Relaxed structures: R-3m Bi4Se3(0001) on Fd-3m LaRu2(111)

7 cells of Bi4Se3(0001) on 4 of LaRu2(111), with [5-4-10] along [10-1]; the film is strained by −4.2% and −4.2% in the plane and +7.2% along its normal. The learned potential PET-MAD placed the film on the substrate, for up to three pairs of terminations. DFT then relaxed up to 6 Å on each side of the interface, with the rest of the substrate held and the rest of the film rigid, and the same atoms of each slab alone.

The interface (28 Bi, 24 La, 48 Ru and 21 Se atoms), relaxed in r2SCAN+rVV10:
121
Lattice="10.8293 0 0 -5.4147 9.3785 0 0 0 40.32" pbc="T T F"
La 2.704 4.685 6.841
La 8.118 4.685 6.841
La -0.004 9.374 6.841
La 5.411 9.374 6.841
Ru 1.372 2.322 8.349
Ru 6.786 2.322 8.349
Ru -1.336 7.012 8.349
Ru 4.079 7.012 8.349
Ru 2.702 0.001 8.352
Ru 8.117 0.001 8.352
Ru 4.055 2.333 8.352
Ru 9.47 2.333 8.352
Ru -0.005 4.69 8.352
Ru 5.409 4.69 8.352
Ru 1.348 7.022 8.352
Ru 6.762 7.022 8.352
La 2.695 4.685 10.094
La 8.11 4.685 10.094
La -0.012 9.374 10.094
La 5.403 9.374 10.094
Ru -0.011 3.122 10.536
Ru 5.403 3.122 10.536
Ru -2.719 7.812 10.536
Ru 2.696 7.812 10.536
La 2.7 1.561 11.173
La 8.115 1.561 11.173
La -0.007 6.25 11.173
La 5.408 6.25 11.173
Ru 0 1.563 12.811
Ru 5.415 1.563 12.811
Ru -1.354 3.908 12.811
Ru 1.354 3.908 12.811
Ru 4.061 3.908 12.811
Ru 6.768 3.908 12.811
Ru -2.707 6.252 12.811
Ru 2.707 6.252 12.811
Ru -4.061 8.597 12.811
Ru -1.354 8.597 12.811
Ru 1.354 8.597 12.811
Ru 4.061 8.597 12.811
La 2.81 1.645 14.399
La 8.145 1.596 14.409
La 0.085 6.3 14.421
La 5.426 6.251 14.435
Ru 0.108 0.056 14.886
Ru -2.654 4.77 14.931
Ru 2.808 4.758 14.986
Ru 5.539 0.074 15.065
La -2.596 7.886 15.529
La 0.089 3.25 15.603
La 5.485 3.203 15.693
La 2.736 7.884 15.706
Ru 1.21 0.799 17.038
Ru 9.493 0.883 17.105
Ru -1.6 5.352 17.137
Ru 5.445 7.755 17.053
Ru 4.119 0.865 17.201
Ru 8.175 3.026 17.247
Ru 3.686 5.314 17.349
Ru 6.618 5.473 17.316
Ru 1.257 5.554 17.343
Ru 0.025 7.756 17.258
Ru 6.688 0.81 17.436
Ru 2.775 2.975 17.351
La -2.935 7.619 18.876
Ru 4.918 6.422 19.173
Ru 2.585 1.162 19.295
Ru 8.472 1.65 19.317
La 0.463 3.261 19.271
La 5.176 3.279 19.346
Ru -0.337 6.136 19.273
La 2.439 7.608 19.431
Bi 5.277 9.376 19.553
Bi -0.284 9.313 19.666
Bi 8.219 4.436 19.752
Bi 2.747 2.224 21.82
Bi 0.52 5.527 21.848
Bi 4.325 5.792 21.792
Bi 8.012 1.365 21.924
Bi -2.817 7.639 22.291
Bi 6.214 3.641 23.062
Bi -0.003 1.768 23.228
Bi 1.503 8.11 23.186
Bi -2.016 5.144 23.74
Bi 5.389 8.107 23.668
Bi 4.273 0.244 23.76
Se 1.836 0.477 26.307
Se 5.725 1.835 26.331
Se -1.268 3.129 26.335
Se 2.603 4.498 26.325
Se 6.473 5.845 26.307
Se -0.498 7.175 26.305
Se 3.359 8.535 26.337
Bi -0.492 0.924 27.929
Bi 3.376 2.264 27.929
Bi 7.244 3.604 27.929
Bi 0.282 4.944 27.929
Bi 4.149 6.283 27.929
Bi -2.812 7.623 27.929
Bi 1.055 8.963 27.929
Se 4.15 0.033 29.829
Se 8.017 1.373 29.829
Se 1.056 2.713 29.829
Se 4.923 4.052 29.829
Se -2.039 5.392 29.829
Se 1.829 6.732 29.829
Se 5.697 8.072 29.829
Bi 1.83 0.479 31.815
Bi 5.698 1.819 31.815
Bi -1.264 3.159 31.815
Bi 2.604 4.498 31.815
Bi 6.471 5.838 31.815
Bi -0.491 7.178 31.815
Bi 3.377 8.518 31.815
Se -0.492 0.924 33.383
Se 3.375 2.264 33.383
Se 7.243 3.604 33.383
Se 0.281 4.944 33.383
Se 4.149 6.284 33.383
Se -2.813 7.623 33.383
Se 1.055 8.963 33.383

The strained slab of R-3m Bi4Se3(0001) alone (28 Bi and 21 Se atoms), relaxed in r2SCAN+rVV10:
49
Lattice="10.8293 0 0 -5.4147 9.3785 0 0 0 25.6" pbc="T T F"
Bi 10.192 0.96 6.944
Bi 3.23 2.299 6.944
Bi 7.099 3.638 6.944
Bi 0.137 4.979 6.944
Bi 4.004 6.319 6.944
Bi -2.958 7.658 6.944
Bi 0.91 8.998 6.943
Bi 4.016 0.072 8.753
Bi 7.883 1.411 8.753
Bi 0.921 2.752 8.754
Bi 4.789 4.091 8.753
Bi -2.172 5.431 8.753
Bi 1.696 6.771 8.752
Bi 5.563 8.11 8.753
Se 1.688 0.514 11.601
Se 5.556 1.854 11.601
Se -1.406 3.194 11.601
Se 2.462 4.534 11.601
Se 6.329 5.873 11.601
Se -0.632 7.213 11.601
Se 3.235 8.553 11.601
Bi 10.201 0.963 13.202
Bi 3.239 2.303 13.202
Bi 7.107 3.643 13.202
Bi 0.145 4.982 13.202
Bi 4.013 6.322 13.202
Bi -2.949 7.662 13.202
Bi 0.919 9.002 13.202
Se 4.013 0.072 15.102
Se 7.881 1.412 15.102
Se 0.919 2.752 15.102
Se 4.787 4.091 15.102
Se -2.175 5.431 15.102
Se 1.693 6.771 15.102
Se 5.56 8.111 15.102
Bi 1.694 0.518 17.088
Bi 5.561 1.858 17.088
Bi -1.401 3.198 17.088
Bi 2.467 4.537 17.088
Bi 6.335 5.877 17.088
Bi -0.627 7.217 17.088
Bi 3.241 8.557 17.088
Se 10.201 0.964 18.655
Se 3.239 2.303 18.655
Se 7.107 3.643 18.655
Se 0.145 4.983 18.655
Se 4.012 6.323 18.655
Se -2.949 7.662 18.655
Se 0.918 9.002 18.655

The strained slab of R-3m Bi4Se3(0001) alone (28 Bi and 21 Se atoms), relaxed in r2SCAN+rVV10:
49
Lattice="10.8293 0 0 -5.4147 9.3785 0 0 0 25.6" pbc="T T F"
Se 1.192 1.235 6.942
Se 5.059 2.575 6.942
Se -1.903 3.914 6.942
Se 1.966 5.254 6.942
Se 5.833 6.594 6.942
Se -1.129 7.934 6.942
Se 2.739 9.274 6.942
Bi 5.838 0.347 8.506
Bi 9.706 1.687 8.506
Bi 2.744 3.027 8.506
Bi 6.612 4.367 8.506
Bi -0.35 5.706 8.505
Bi 3.518 7.046 8.506
Bi -3.444 8.386 8.506
Se 3.513 0.79 10.471
Se 7.381 2.13 10.471
Se 0.419 3.47 10.471
Se 4.287 4.809 10.471
Se -2.675 6.149 10.471
Se 1.193 7.489 10.471
Se 5.06 8.828 10.471
Bi 1.196 1.236 12.394
Bi 5.063 2.576 12.394
Bi -1.898 3.916 12.394
Bi 1.969 5.256 12.394
Bi 5.837 6.596 12.394
Bi -1.125 7.935 12.394
Bi 2.743 9.275 12.394
Se 5.831 0.341 13.992
Se 9.698 1.681 13.992
Se 2.737 3.021 13.992
Se 6.604 4.36 13.992
Se -0.357 5.7 13.992
Se 3.51 7.04 13.992
Se -3.452 8.38 13.992
Bi 3.507 0.801 16.821
Bi 7.375 2.141 16.821
Bi 0.413 3.481 16.821
Bi 4.281 4.821 16.821
Bi -2.681 6.16 16.821
Bi 1.187 7.5 16.821
Bi 5.054 8.84 16.821
Bi 1.186 1.246 18.662
Bi 5.054 2.586 18.662
Bi -1.908 3.926 18.662
Bi 1.96 5.265 18.662
Bi 5.828 6.605 18.662
Bi -1.134 7.945 18.662
Bi 2.733 9.285 18.662

The interface (28 Bi, 24 La, 48 Ru and 21 Se atoms), relaxed in r2SCAN+rVV10:
121
Lattice="10.8293 0 0 -5.4147 9.3785 0 0 0 40.32" pbc="T T F"
La 2.712 1.558 7.11
La 8.126 1.558 7.11
Ru 0.021 3.115 7.137
Ru 5.436 3.115 7.137
La 0.004 6.247 7.11
La 5.419 6.247 7.11
Ru -2.686 7.804 7.137
Ru 2.729 7.804 7.137
Ru -0.003 1.444 8.884
Ru 5.412 1.444 8.884
Ru -1.438 3.952 8.891
Ru 1.453 3.965 8.891
Ru 3.977 3.952 8.891
Ru 6.868 3.965 8.891
Ru -2.711 6.133 8.884
Ru 2.704 6.133 8.884
Ru -4.145 8.641 8.891
Ru 1.27 8.641 8.891
Ru -1.254 8.654 8.891
Ru 4.161 8.654 8.891
La 2.705 1.56 10.567
La 8.12 1.56 10.567
La -0.002 6.25 10.567
La 5.413 6.25 10.567
Ru 2.708 4.682 11.263
Ru 8.122 4.682 11.263
Ru 0 9.372 11.263
Ru 5.415 9.372 11.263
La -0.001 3.12 11.656
La 5.413 3.12 11.656
La -2.708 7.81 11.656
La 2.706 7.81 11.656
Ru 1.354 0.781 13.38
Ru 4.061 0.781 13.38
Ru 6.768 0.781 13.38
Ru 9.476 0.781 13.38
Ru 2.707 3.126 13.38
Ru 8.122 3.126 13.38
Ru -1.354 5.471 13.38
Ru 1.354 5.471 13.38
Ru 4.061 5.471 13.38
Ru 6.768 5.471 13.38
Ru 0 7.815 13.38
Ru 5.415 7.815 13.38
La 0.021 3.148 14.922
La 5.403 3.148 14.925
La -2.697 7.883 14.912
La 2.735 7.884 14.974
Ru 8.134 1.568 15.598
Ru 5.355 6.347 15.603
Ru 2.754 1.608 15.733
Ru 0.015 6.35 15.769
La 8.103 4.686 16.067
La 5.48 0.041 16.169
La 2.694 4.758 16.156
La 0.065 0.109 16.345
Ru 6.781 6.804 17.559
Ru 9.253 2.566 17.669
Ru 5.308 4.582 17.746
Ru -1.484 7.131 17.739
Ru 4.007 2.312 17.801
Ru 6.629 2.408 17.806
Ru -0.018 4.552 17.828
Ru 1.294 7.064 17.825
Ru 4.082 7.187 17.763
Ru 8.192 0.06 17.85
Ru 1.327 2.543 17.871
Ru -2.662 9.287 17.869
La 5.692 0.546 19.694
La 3.146 4.772 19.651
La 7.449 4.777 19.682
Bi -4.603 8.07 19.763
La -0.799 1.643 20.009
Bi -0.23 6.241 19.98
Bi 2.592 1.496 20.104
Bi 2.905 7.971 20.229
Bi 7.655 2.521 22.308
Bi 0.704 3.819 22.312
Bi 5.005 5.86 22.443
Bi -2.414 7.482 22.412
Bi 4.652 2.846 22.711
Bi 0.465 8.459 22.964
Bi 9.342 0.047 23.165
Bi 1.355 0.987 23.448
Bi -1.788 4.777 23.801
Bi 2.206 6.009 23.776
Se 6.065 0.893 26.231
Se -0.892 2.241 26.228
Se 2.973 3.571 26.229
Se 6.818 4.926 26.244
Se -0.119 6.266 26.232
Se 3.758 7.607 26.249
Se -3.224 8.932 26.24
Bi 10.704 0.007 27.848
Bi 3.743 1.347 27.848
Bi 7.61 2.687 27.848
Bi 0.649 4.027 27.848
Bi 4.516 5.367 27.848
Bi -2.445 6.706 27.848
Bi 1.422 8.046 27.848
Se 8.384 0.456 29.748
Se 1.423 1.796 29.748
Se 5.29 3.136 29.748
Se -1.671 4.475 29.748
Se 2.196 5.815 29.748
Se 6.064 7.155 29.748
Se -0.898 8.495 29.748
Bi 6.065 0.902 31.735
Bi -0.897 2.242 31.735
Bi 2.97 3.582 31.735
Bi 6.838 4.921 31.735
Bi -0.124 6.261 31.735
Bi 3.744 7.601 31.735
Bi -3.218 8.941 31.735
Se 10.704 0.008 33.302
Se 3.742 1.347 33.302
Se 7.61 2.687 33.302
Se 0.648 4.027 33.302
Se 4.516 5.367 33.302
Se -2.446 6.707 33.302
Se 1.422 8.046 33.302
